Relaxed structures from a DFT study of Ru on Ga's site in GaP (F-43m)

They can include metastable forms and reference structures, such as a clean host or a free molecule. Learned potentials proposed many of the starting structures, and made any amorphous part.

A periodic cell (Ga107P108Ru, net moment 1 μB), relaxed in HSE06:
216
Lattice="0 0 16.3558 0 16.3559 0 -16.3559 0 0" pbc="T T T"
Ga -8.178 2.725 0
Ga -10.916 5.438 -0.001
Ga -5.46 5.46 -0.002
Ga -13.63 8.175 0.002
Ga -8.181 8.181 0.001
Ga -2.725 8.178 0
Ga -16.351 10.903 0.005
Ga -10.903 10.903 0.004
Ga -5.438 10.916 -0.001
Ga -13.624 13.624 0.018
Ga -8.176 13.63 0.002
Ga -10.903 16.351 0.005
P -15.04 1.245 1.315
P -1.246 15.04 1.315
P -9.54 1.361 1.364
P -4.083 1.365 1.355
P -12.289 4.064 1.359
P -6.813 4.088 1.362
P -1.365 4.082 1.355
P -14.994 6.812 1.362
P -9.546 6.807 1.361
P -4.088 6.813 1.362
P -12.264 9.535 1.365
P -6.807 9.546 1.361
P -1.361 9.54 1.364
P -14.983 12.255 1.372
P -9.535 12.263 1.365
P -4.065 12.289 1.359
P -12.254 14.983 1.372
P -6.812 14.994 1.362
Ga -8.176 -0.002 2.726
Ga -2.69 0.006 2.694
Ga -10.908 2.72 2.725
Ga -5.447 2.723 2.723
Ga -0.006 2.69 2.694
Ga -13.634 5.444 2.722
Ga -8.178 5.449 2.725
Ga -2.723 5.447 2.723
Ga -10.902 8.172 2.727
Ga -5.449 8.178 2.725
Ga 0.002 8.176 2.726
Ga -13.623 10.894 2.733
Ga -8.172 10.902 2.727
Ga -2.72 10.908 2.725
Ga -16.337 13.627 2.728
Ga -10.894 13.623 2.733
Ga -5.444 13.634 2.722
Ga -13.626 16.337 2.729
P -12.268 1.358 4.088
P -6.812 1.362 4.087
P -1.36 1.36 4.09
P -14.997 4.064 4.067
P -9.544 4.086 4.086
P -4.087 4.087 4.087
P -12.269 6.808 4.087
P -6.815 6.815 4.086
P -1.362 6.812 4.086
P -14.991 9.536 4.092
P -9.539 9.539 4.089
P -4.086 9.544 4.086
P -12.262 12.262 4.093
P -6.808 12.269 4.087
P -1.358 12.269 4.087
P -14.984 14.984 4.1
P -9.535 14.991 4.092
P -4.064 14.997 4.067
Ga -5.438 0.001 5.44
Ga -13.631 2.72 5.448
Ga -8.179 2.723 5.449
Ga -2.725 2.725 5.45
Ga -0.001 5.438 5.44
Ga -5.452 5.452 5.448
Ga -2.723 8.179 5.449
Ga -2.72 13.631 5.448
Ga -10.905 5.448 5.452
Ga -13.629 8.172 5.454
Ga -8.177 8.177 5.452
Ga -16.352 10.904 5.451
Ga -10.901 10.9 5.455
Ga -5.448 10.905 5.451
Ga -13.623 13.623 5.461
Ga -8.172 13.629 5.454
Ga -16.351 16.351 5.452
Ga -10.904 16.351 5.452
P -14.992 1.361 6.816
P -9.543 1.361 6.813
P -4.087 1.362 6.813
P -12.27 4.085 6.812
P -6.817 4.089 6.811
P -1.362 4.087 6.813
P -14.995 6.806 6.81
P -9.542 6.814 6.814
P -4.089 6.817 6.811
P -12.267 9.539 6.817
P -6.814 9.542 6.814
P -1.361 9.543 6.813
P -14.991 12.264 6.82
P -9.539 12.267 6.817
P -4.085 12.27 6.812
P -12.264 14.991 6.82
P -6.807 14.995 6.81
P -1.361 14.992 6.816
Ga -8.181 -0.001 8.175
Ga -2.725 0 8.178
Ga -10.907 2.723 8.178
Ga -5.454 2.726 8.173
Ga 0 2.725 8.178
Ga -13.631 5.448 8.178
Ga -8.179 5.452 8.177
Ga -2.726 5.454 8.173
Ga -10.904 8.176 8.179
Ga -5.452 8.179 8.176
Ga 0.001 8.181 8.175
Ga -13.629 10.902 8.184
Ga -8.176 10.904 8.179
Ga -2.723 10.907 8.177
Ga -10.903 13.629 8.184
Ga -5.448 13.631 8.178
Ga 0.002 13.63 8.18
Ga -13.63 16.354 8.18
P -12.27 1.362 9.545
P -6.821 1.364 9.535
P -1.364 1.364 9.542
P -14.994 4.087 9.543
P -9.545 4.089 9.539
P -4.093 4.093 9.534
P -12.27 6.815 9.541
P -6.817 6.817 9.539
P -1.364 6.82 9.535
P -14.995 9.546 9.549
P -9.542 9.542 9.542
P -4.089 9.545 9.539
P -12.269 12.269 9.548
P -6.815 12.27 9.541
P -1.362 12.27 9.545
P -14.994 14.994 9.544
P -9.546 14.995 9.549
P -4.088 14.994 9.543
Ga -10.916 0 10.917
Ga -5.459 0.002 10.896
Ga -0.002 0.002 10.907
Ga -13.634 2.723 10.909
Ga -8.183 2.726 10.901
Ga -2.731 2.731 10.898
Ga -10.908 5.451 10.904
Ga -5.454 5.454 10.901
Ga -0.002 5.459 10.897
Ga -13.631 8.178 10.907
Ga -8.179 8.179 10.904
Ga -2.726 8.183 10.901
Ga -10.905 10.904 10.907
Ga -5.451 10.907 10.904
Ga -0.001 10.916 10.918
Ga -13.634 13.633 10.912
Ga -8.178 13.631 10.907
Ga -2.723 13.633 10.909
P -15.001 1.364 12.275
P -9.543 1.362 12.269
P -4.104 1.372 12.253
P -12.269 4.087 12.269
P -6.822 4.093 12.263
P -1.372 4.103 12.253
P -14.994 6.813 12.268
P -9.545 6.817 12.266
P -4.093 6.822 12.263
P -12.27 9.543 12.27
P -6.817 9.545 12.266
P -1.362 9.543 12.269
P -14.996 12.289 12.292
P -9.543 12.27 12.27
P -4.087 12.269 12.268
P -12.289 14.996 12.292
P -6.813 14.994 12.268
P -1.364 15.001 12.275
Ga -8.178 0 13.631
Ga -2.741 0.013 13.615
Ga -10.906 2.725 13.631
Ga -5.459 2.731 13.625
Ga -0.013 2.741 13.616
Ga -13.633 5.447 13.633
Ga -8.183 5.455 13.63
Ga -2.731 5.459 13.625
Ga -10.907 8.178 13.632
Ga -5.455 8.183 13.63
Ga 0 8.178 13.631
Ga -13.631 10.907 13.636
Ga -8.178 10.906 13.632
Ga -2.725 10.906 13.631
Ga -10.907 13.631 13.636
Ga -5.447 13.633 13.632
Ga -13.661 0.005 13.667
Ga -0.005 13.661 13.667
P -12.265 1.359 14.996
P -6.815 1.364 14.992
P -1.386 1.385 14.975
P -15.001 4.082 14.991
P -9.543 4.087 14.993
P -4.105 4.105 14.984
P -12.27 6.811 14.994
P -6.821 6.821 14.991
P -1.364 6.815 14.992
P -14.992 9.539 14.995
P -9.543 9.543 14.994
P -4.087 9.543 14.993
P -12.267 12.267 14.997
P -6.811 12.269 14.994
P -1.36 12.265 14.996
P -9.539 14.992 14.995
P -4.083 15 14.991
P -15.037 15.037 15.112
Ru -0.045 0.045 16.309
Ga -13.661 2.69 16.35
Ga -2.743 2.743 16.343
Ga -2.69 13.661 16.35
Ga -5.449 0.002 16.354
Ga -0.002 5.449 16.354

A periodic cell (Ga107P108Ru, charge +1), relaxed in HSE06:
216
Lattice="0 0 16.3558 0 16.3559 0 -16.3559 0 0" pbc="T T T"
Ga -10.903 0.002 0.003
Ga -0.028 0.001 0
Ga -8.178 2.726 -0.001
Ga -2.722 2.7 0.004
Ga -13.631 2.754 0
Ga -16.329 5.448 0.004
Ga -5.451 5.449 0.003
Ga -8.176 8.179 0
Ga -2.723 8.177 0.003
Ga -10.903 10.905 0
Ga -5.453 10.902 0
Ga 0 10.904 -0.001
Ga -13.632 13.629 0.003
Ga -8.179 13.629 0
P -15.048 1.418 1.414
P -9.539 1.363 1.363
P -4.097 1.363 1.362
P -1.301 4.027 1.425
P -12.259 4.089 1.363
P -6.817 4.089 1.363
P -14.993 6.823 1.362
P -9.54 6.815 1.363
P -4.074 6.8 1.363
P -12.267 9.542 1.363
P -6.81 9.536 1.365
P -1.363 9.543 1.363
P -14.993 12.265 1.363
P -9.545 12.271 1.365
P -4.089 12.266 1.363
P -12.28 15.006 1.363
P -6.816 14.993 1.363
P -1.363 14.985 1.363
Ga -8.178 -0.001 2.726
Ga -2.726 0.001 2.698
Ru -16.35 2.72 2.732
Ga -10.895 2.726 2.726
Ga -5.461 2.726 2.726
Ga -13.631 5.452 2.698
Ga -8.178 5.453 2.726
Ga -10.909 8.173 2.721
Ga -5.445 8.171 2.729
Ga 0 8.187 2.726
Ga -13.629 10.904 2.726
Ga -8.177 10.903 2.725
Ga -2.727 10.904 2.726
Ga -10.909 13.635 2.73
Ga -5.447 13.635 2.721
Ga 0 13.621 2.726
Ga -13.632 0.002 2.751
Ga -2.722 5.448 2.752
P -1.312 1.417 4.035
P -15.048 4.038 4.034
P -12.26 1.363 4.089
P -6.817 1.363 4.089
P -9.539 4.089 4.089
P -4.097 4.09 4.089
P -12.28 6.802 4.09
P -6.816 6.815 4.088
P -1.364 6.823 4.089
P -14.993 9.543 4.089
P -9.545 9.537 4.088
P -4.089 9.542 4.088
P -12.267 12.267 4.089
P -6.811 12.271 4.088
P -1.363 12.265 4.089
P -14.993 14.986 4.089
P -9.541 14.993 4.089
P -4.076 15.006 4.09
Ga -5.453 0.002 5.45
Ga -10.903 5.449 5.45
Ga -13.632 8.179 5.449
Ga -2.723 13.629 5.45
Ga -16.331 0.002 5.45
Ga -13.632 2.701 5.45
Ga -8.178 2.726 5.453
Ga -2.726 2.754 5.451
Ga -5.459 5.458 5.458
Ga -0.028 5.452 5.451
Ga -8.179 8.178 5.452
Ga -2.732 8.185 5.458
Ga -10.903 10.903 5.452
Ga -5.453 10.905 5.452
Ga 0 10.904 5.453
Ga -13.624 13.624 5.458
Ga -8.177 13.629 5.452
Ga -10.898 16.35 5.458
P -14.993 1.363 6.822
P -9.541 1.363 6.815
P -4.076 1.362 6.802
P -12.28 4.089 6.802
P -6.816 4.089 6.815
P -1.363 4.089 6.823
P -14.992 6.802 6.802
P -9.544 6.813 6.813
P -4.09 6.816 6.816
P -12.269 9.539 6.813
P -6.815 9.541 6.814
P -1.363 9.542 6.815
P -14.993 12.267 6.815
P -9.541 12.266 6.814
P -4.087 12.269 6.813
P -12.266 14.992 6.816
P -6.813 14.994 6.813
P -1.364 15.006 6.802
Ga -8.177 0 8.178
Ga -2.723 0.002 8.178
Ga -10.909 2.722 8.173
Ga -5.447 2.73 8.173
Ga 0 2.726 8.186
Ga -13.632 5.449 8.178
Ga -8.179 5.452 8.179
Ga -2.732 5.458 8.184
Ga -10.904 8.178 8.178
Ga -5.454 8.18 8.18
Ga -0.005 8.172 8.173
Ga -13.63 10.903 8.178
Ga -8.178 10.904 8.179
Ga -2.726 10.905 8.179
Ga -16.352 13.635 8.173
Ga -10.902 13.628 8.18
Ga -5.452 13.63 8.178
Ga -13.624 16.35 8.184
P -12.267 1.363 9.541
P -6.811 1.364 9.537
P -1.363 1.363 9.543
P -14.993 4.089 9.543
P -9.545 4.087 9.537
P -4.089 4.089 9.542
P -12.269 6.813 9.538
P -6.815 6.814 9.542
P -1.363 6.815 9.542
P -14.994 9.537 9.537
P -9.541 9.54 9.54
P -4.088 9.541 9.542
P -12.268 12.266 9.541
P -6.815 12.267 9.54
P -1.361 12.271 9.537
P -14.993 14.993 9.541
P -9.541 14.993 9.541
P -4.087 14.995 9.538
Ga -10.903 0 10.905
Ga -5.453 0 10.903
Ga 0 -0.001 10.904
Ga -13.629 2.726 10.904
Ga -8.177 2.727 10.904
Ga -2.727 2.726 10.904
Ga -10.903 5.452 10.902
Ga -5.453 5.452 10.906
Ga 0 5.453 10.904
Ga -13.63 8.178 10.903
Ga -8.178 8.179 10.904
Ga -2.726 8.179 10.906
Ga -10.903 10.904 10.904
Ga -5.453 10.904 10.904
Ga -0.001 10.903 10.904
Ga -13.63 13.629 10.905
Ga -8.178 13.629 10.904
Ga -2.726 13.629 10.902
P -14.993 1.363 12.265
P -9.545 1.364 12.271
P -4.089 1.364 12.266
P -12.267 4.089 12.266
P -6.81 4.087 12.272
P -1.363 4.089 12.265
P -14.994 6.815 12.266
P -9.54 6.814 12.266
P -4.087 6.813 12.27
P -12.267 9.541 12.266
P -6.814 9.54 12.267
P -1.361 9.536 12.272
P -14.994 12.271 12.271
P -9.541 12.267 12.267
P -4.088 12.266 12.266
P -12.269 14.995 12.269
P -6.816 14.993 12.266
P -1.363 14.993 12.266
Ga -13.632 0.002 13.629
Ga -8.179 0 13.629
Ga -10.909 2.73 13.635
Ga -5.445 2.723 13.636
Ga 0 2.726 13.621
Ga -2.723 5.449 13.63
Ga -13.624 5.458 13.623
Ga -8.176 5.452 13.629
Ga -16.353 8.171 13.637
Ga -10.902 8.18 13.628
Ga -5.452 8.178 13.63
Ga -13.63 10.905 13.629
Ga -8.178 10.904 13.629
Ga -2.726 10.902 13.629
Ga -10.904 13.63 13.63
Ga -5.454 13.627 13.628
Ga -0.005 13.635 13.635
Ga -2.733 16.35 13.623
P -12.28 1.362 15.006
P -6.816 1.364 14.993
P -1.364 1.363 14.984
P -14.993 4.09 14.984
P -9.54 4.089 14.993
P -4.074 4.089 15.008
P -12.266 6.816 14.992
P -6.812 6.813 14.995
P -1.363 6.8 15.008
P -14.994 9.542 14.993
P -9.54 9.541 14.994
P -4.087 9.538 14.995
P -12.269 12.269 14.995
P -6.815 12.266 14.994
P -1.363 12.266 14.993
P -14.992 15.006 15.006
P -9.544 14.994 14.995
P -4.09 14.992 14.992
Ga -10.897 5.458 16.35
Ga -13.624 8.185 16.349
Ga -2.732 13.623 16.35
Ga -5.459 16.35 16.349

A periodic cell (Ga107P108Ru, charge -2, net moment 3 μB), relaxed in HSE06:
216
Lattice="0 0 16.3558 0 16.3559 0 -16.3559 0 0" pbc="T T T"
Ga -10.923 0 0
Ga -5.433 -0.001 0.001
Ru 0.001 -0.001 0.001
Ga -13.655 2.7 0.041
Ga -8.177 2.722 0
Ga 0.001 5.433 0.001
Ga -10.903 5.453 0.005
Ga -13.633 8.178 0
Ga -8.178 8.178 -0.001
Ga -2.722 8.177 0
Ga -5.453 10.903 0.005
Ga 0 10.923 0
Ga -8.178 13.633 0
Ga -2.7 13.655 0.041
P -15.023 1.334 1.333
P -1.334 15.022 1.333
P -9.545 1.363 1.362
P -4.072 1.36 1.361
P -12.259 4.098 1.363
P -6.812 4.088 1.363
P -1.36 4.072 1.361
P -14.994 6.812 1.362
P -9.537 6.819 1.364
P -4.088 6.812 1.363
P -12.269 9.544 1.363
P -6.819 9.537 1.364
P -1.363 9.545 1.362
P -14.996 12.284 1.36
P -9.544 12.269 1.363
P -4.098 12.259 1.363
P -12.284 14.996 1.36
P -6.812 14.994 1.362
Ga -13.656 0.041 2.7
Ga -8.178 0 2.723
Ga -16.315 2.7 2.701
Ga -10.909 2.728 2.728
Ga -5.437 2.713 2.714
Ga -13.628 5.448 2.728
Ga -8.176 5.449 2.724
Ga -2.713 5.437 2.714
Ga -10.907 8.181 2.724
Ga -5.449 8.176 2.724
Ga 0 8.178 2.723
Ga -13.643 10.919 2.713
Ga -8.181 10.907 2.724
Ga -2.728 10.909 2.728
Ga -10.919 13.643 2.713
Ga -5.448 13.628 2.728
Ga -0.041 13.656 2.7
Ga -2.7 16.315 2.701
P -12.26 1.363 4.096
P -6.813 1.363 4.088
P -1.361 1.361 4.073
P -14.993 4.098 4.097
P -9.538 4.09 4.09
P -4.086 4.086 4.086
P -12.266 6.818 4.09
P -6.814 6.814 4.089
P -1.363 6.813 4.088
P -14.993 9.544 4.087
P -9.542 9.542 4.089
P -4.09 9.538 4.09
P -12.271 12.271 4.085
P -6.818 12.266 4.09
P -1.363 12.26 4.096
P -14.996 14.996 4.072
P -9.544 14.993 4.087
P -4.098 14.993 4.097
Ga 0 0 5.433
Ga -13.628 2.728 5.447
Ga -8.176 2.724 5.45
Ga -2.713 2.713 5.438
Ga -5.447 5.447 5.447
Ga -13.632 8.181 5.449
Ga -2.724 8.176 5.45
Ga -10.909 10.909 5.446
Ga -13.643 13.643 5.437
Ga -8.181 13.632 5.449
Ga -2.728 13.628 5.447
Ga -10.903 0.006 5.453
Ga -16.351 5.453 5.453
Ga -10.905 5.451 5.451
Ga -8.178 8.178 5.45
Ga -5.451 10.905 5.451
Ga -0.006 10.903 5.453
Ga -5.453 16.351 5.453
P -14.994 1.363 6.811
P -9.538 1.364 6.818
P -4.087 1.363 6.813
P -12.266 4.09 6.817
P -6.814 4.089 6.814
P -1.363 4.087 6.813
P -14.992 6.819 6.818
P -9.54 6.815 6.815
P -4.089 6.814 6.814
P -12.267 9.542 6.814
P -6.815 9.541 6.815
P -1.364 9.538 6.818
P -14.993 12.269 6.812
P -9.542 12.267 6.814
P -4.09 12.266 6.818
P -12.269 14.993 6.812
P -6.819 14.992 6.818
P -1.363 14.994 6.811
Ga -13.633 0 8.178
Ga -8.178 0.001 8.178
Ga -2.722 0 8.178
Ga -10.906 2.724 8.18
Ga -5.449 2.724 8.177
Ga 0 2.722 8.178
Ga -13.632 5.449 8.18
Ga -2.724 5.449 8.177
Ga -8.178 5.45 8.178
Ga -10.906 8.178 8.178
Ga -5.45 8.178 8.178
Ga -0.001 8.178 8.178
Ga -13.632 10.907 8.175
Ga -8.178 10.906 8.178
Ga -2.724 10.906 8.18
Ga -10.907 13.632 8.175
Ga -5.449 13.632 8.18
Ga 0 13.633 8.178
P -12.268 1.363 9.543
P -6.818 1.364 9.538
P -1.362 1.362 9.545
P -14.993 4.088 9.544
P -9.542 4.089 9.542
P -4.089 4.089 9.54
P -12.267 6.814 9.542
P -6.815 6.815 9.541
P -1.364 6.818 9.538
P -14.992 9.537 9.537
P -9.54 9.541 9.541
P -4.089 9.542 9.542
P -12.266 12.266 9.538
P -6.814 12.267 9.542
P -1.363 12.268 9.543
P -14.994 14.994 9.544
P -9.537 14.992 9.537
P -4.088 14.993 9.544
Ga -5.452 0.006 10.904
Ga 0.001 -0.001 10.923
Ga -13.642 2.713 10.919
Ga -8.179 2.724 10.907
Ga -2.727 2.727 10.911
Ga -10.909 5.447 10.909
Ga -5.45 5.45 10.906
Ga -0.006 5.452 10.904
Ga -13.632 8.176 10.907
Ga -8.178 8.178 10.906
Ga -2.724 8.179 10.907
Ga -16.351 10.903 10.903
Ga -10.905 10.905 10.905
Ga -5.447 10.909 10.909
Ga -13.628 13.628 10.908
Ga -8.176 13.632 10.907
Ga -2.713 13.642 10.919
Ga -10.903 16.351 10.903
P -14.995 1.36 12.284
P -9.543 1.363 12.268
P -4.095 1.361 12.261
P -12.27 4.086 12.27
P -6.816 4.089 12.267
P -1.361 4.095 12.261
P -14.993 6.812 12.268
P -9.542 6.814 12.267
P -4.089 6.816 12.267
P -12.266 9.538 12.266
P -6.814 9.542 12.267
P -1.363 9.543 12.268
P -14.993 12.259 12.258
P -9.538 12.266 12.266
P -4.085 12.27 12.27
P -12.259 14.993 12.258
P -6.812 14.993 12.268
P -1.36 14.995 12.284
Ga -8.177 0 13.633
Ga -10.918 2.713 13.643
Ga -5.445 2.727 13.629
Ga -13.642 5.437 13.643
Ga -8.179 5.449 13.632
Ga -2.727 5.445 13.629
Ga -10.906 8.176 13.632
Ga -5.449 8.179 13.632
Ga 0 8.177 13.633
Ga -13.628 10.909 13.628
Ga -8.176 10.906 13.632
Ga -2.713 10.918 13.643
Ga -10.909 13.628 13.628
Ga -5.437 13.642 13.643
Ga -2.699 0.039 13.657
Ga -0.039 2.699 13.657
Ga -16.315 13.655 13.655
Ga -13.655 16.315 13.655
P -1.331 1.331 15.025
P -12.283 1.361 14.995
P -6.811 1.362 14.994
P -14.995 4.072 14.996
P -9.543 4.087 14.993
P -4.095 4.095 14.995
P -12.268 6.813 14.993
P -6.818 6.818 14.992
P -1.362 6.811 14.994
P -14.994 9.545 14.993
P -9.538 9.538 14.992
P -4.087 9.543 14.993
P -12.26 12.26 14.993
P -6.813 12.268 14.993
P -1.361 12.283 14.995
P -15.023 15.023 15.022
P -9.545 14.994 14.993
P -4.072 14.995 14.996
Ga -2.699 2.699 16.317
Ga -10.903 10.903 16.349
Ga -13.656 13.656 16.315
Ga -5.452 5.452 16.35

A periodic cell (Ga107P108Ru, charge -1, net moment 2 μB), relaxed in HSE06:
216
Lattice="0 0 16.3558 0 16.3559 0 -16.3559 0 0" pbc="T T T"
Ga -13.676 2.688 0.035
Ga -8.18 2.722 0.001
Ga -10.914 5.442 0.006
Ga -0.004 5.442 0.004
Ga -13.631 8.176 0.001
Ga -8.176 8.18 0.001
Ga -2.725 8.178 0
Ga -5.437 10.919 0
Ga -8.178 13.633 0
Ga -2.671 13.678 -0.001
Ga -10.92 16.352 0.004
P -4.062 12.293 1.35
P -1.248 15.082 1.274
P -15.048 1.321 1.398
P -9.546 1.361 1.363
P -4.08 1.369 1.357
P -12.281 4.076 1.366
P -6.816 4.088 1.363
P -1.364 4.081 1.365
P -14.994 6.812 1.364
P -9.542 6.812 1.363
P -4.09 6.815 1.363
P -12.265 9.539 1.364
P -6.808 9.549 1.36
P -1.362 9.543 1.361
P -14.986 12.265 1.362
P -9.542 12.269 1.363
P -12.283 14.992 1.364
P -6.811 14.996 1.36
Ga -13.637 0.02 2.731
Ga -8.178 0 2.723
Ga -2.671 0.001 2.678
Ga -16.338 2.733 2.736
Ga -10.908 2.724 2.73
Ga -5.445 2.721 2.72
Ga -2.721 5.446 2.72
Ga -13.63 5.451 2.731
Ga -8.177 5.451 2.726
Ga -10.902 8.179 2.726
Ga -5.448 8.183 2.723
Ga 0 8.178 2.725
Ga -13.632 10.905 2.723
Ga -8.173 10.91 2.723
Ga -2.72 10.917 2.72
Ga -10.914 13.637 2.719
Ga -5.437 13.638 2.718
Ga -16.353 13.665 2.691
P -12.256 1.364 4.104
P -6.814 1.364 4.086
P -1.359 1.372 4.09
P -14.99 4.106 4.108
P -9.54 4.09 4.09
P -4.089 4.089 4.088
P -12.264 6.817 4.091
P -6.813 6.818 4.087
P -1.364 6.816 4.089
P -14.992 9.54 4.089
P -9.537 9.544 4.087
P -4.085 9.549 4.083
P -12.267 12.267 4.089
P -6.806 12.274 4.082
P -1.353 12.284 4.072
P -14.986 14.994 4.091
P -9.542 14.993 4.087
P -4.062 15.006 4.063
Ga -16.354 0.002 5.445
Ga -5.437 0 5.436
Ga -5.45 5.453 5.449
Ga -2.725 8.183 5.447
Ga -10.903 10.907 5.449
Ga -5.449 10.908 5.447
Ga 0 10.915 5.441
Ga -8.173 13.633 5.445
Ga -2.72 13.636 5.439
Ga -10.899 0.002 5.457
Ga -13.627 2.728 5.455
Ga -8.177 2.724 5.451
Ga -2.724 2.723 5.45
Ga -10.904 5.451 5.454
Ga 0 5.459 5.46
Ga -13.63 8.178 5.453
Ga -8.177 8.18 5.451
Ga -13.632 13.633 5.451
P -14.992 1.364 6.817
P -9.538 1.364 6.82
P -4.09 1.364 6.815
P -12.265 4.09 6.822
P -6.815 4.091 6.814
P -1.364 4.091 6.817
P -14.991 6.818 6.822
P -9.54 6.816 6.815
P -4.088 6.819 6.812
P -12.264 9.542 6.814
P -6.813 9.544 6.812
P -1.361 9.547 6.809
P -14.992 12.267 6.816
P -9.537 12.269 6.812
P -4.085 12.273 6.807
P -12.265 14.992 6.817
P -6.808 14.996 6.807
P -1.362 14.995 6.813
Ga -13.631 -0.001 8.18
Ga -8.176 -0.001 8.176
Ga -2.725 0 8.178
Ga -10.906 2.723 8.184
Ga -5.455 2.725 8.177
Ga -0.002 2.724 8.18
Ga -13.632 5.448 8.184
Ga -8.179 5.451 8.179
Ga -2.728 5.453 8.177
Ga -10.905 8.177 8.179
Ga -5.451 8.18 8.176
Ga -0.002 8.18 8.175
Ga -13.63 10.903 8.178
Ga -8.177 10.905 8.176
Ga -2.725 10.909 8.173
Ga -10.902 13.63 8.177
Ga -5.448 13.632 8.173
Ga 0 13.631 8.178
P -12.271 1.361 9.548
P -6.822 1.364 9.539
P -1.364 1.362 9.544
P -14.995 4.085 9.548
P -9.543 4.088 9.544
P -4.092 4.091 9.539
P -12.267 6.812 9.544
P -6.816 6.816 9.54
P -1.364 6.816 9.54
P -14.991 9.534 9.537
P -9.54 9.541 9.54
P -4.088 9.544 9.537
P -12.264 12.265 9.539
P -6.813 12.269 9.537
P -1.364 12.267 9.54
P -14.994 14.992 9.543
P -9.542 14.993 9.544
P -4.09 14.993 9.541
Ga -5.459 0.002 10.899
Ga -13.642 2.714 10.92
Ga -8.185 2.722 10.909
Ga -2.732 2.726 10.905
Ga -10.91 5.446 10.91
Ga -0.006 5.448 10.908
Ga -5.455 5.451 10.905
Ga -13.632 8.172 10.908
Ga -8.179 8.177 10.905
Ga -2.728 8.179 10.903
Ga -10.904 10.902 10.905
Ga -5.45 10.907 10.903
Ga 0 10.896 10.896
Ga -13.63 13.625 10.905
Ga -8.177 13.63 10.905
Ga -2.721 13.636 10.909
Ga -10.914 16.35 10.914
Ga -0.004 16.352 10.914
P -15.004 1.356 12.284
P -9.549 1.361 12.274
P -4.103 1.365 12.254
P -12.273 4.083 12.273
P -6.822 4.089 12.267
P -1.369 4.087 12.269
P -14.995 6.808 12.271
P -9.543 6.812 12.267
P -4.092 6.817 12.265
P -12.265 9.534 12.266
P -6.815 9.542 12.265
P -1.364 9.539 12.265
P -14.99 12.248 12.25
P -9.54 12.266 12.266
P -4.089 12.268 12.267
P -12.281 14.99 12.279
P -6.816 14.993 12.268
P -1.364 14.991 12.274
Ga -8.18 -0.001 13.634
Ga -2.722 0.025 13.63
Ga -10.925 2.712 13.644
Ga -5.453 2.728 13.628
Ga -13.642 5.436 13.642
Ga -8.185 5.447 13.633
Ga -2.732 5.451 13.63
Ga -10.906 8.172 13.633
Ga -5.455 8.178 13.631
Ga -0.002 8.176 13.632
Ga -13.627 10.901 13.628
Ga -8.177 10.904 13.631
Ga -2.724 10.906 13.632
Ga -16.338 13.62 13.623
Ga -10.908 13.626 13.631
Ga -5.445 13.636 13.635
Ga -0.036 2.701 13.655
Ga -13.676 16.321 13.668
P -1.38 1.333 15.023
P -12.293 1.352 15.004
P -6.814 1.363 14.993
P -15.004 4.072 15
P -9.55 4.082 14.995
P -4.103 4.102 14.991
P -12.271 6.808 14.995
P -6.822 6.817 14.992
P -1.364 6.812 14.994
P -14.992 9.539 14.992
P -9.538 9.536 14.992
P -4.09 9.541 14.992
P -12.256 12.252 14.991
P -6.814 12.27 14.992
P -1.359 12.265 14.984
P -15.048 14.958 15.035
P -9.546 14.993 14.995
P -4.08 14.998 14.986
Ru -16.312 0.042 16.314
Ga -2.722 2.726 16.331
Ga -13.637 13.625 16.335
Ga -5.439 0.002 16.354
Ga -5.459 5.457 16.354
Ga -16.354 10.911 16.354
Ga -10.899 10.898 16.354
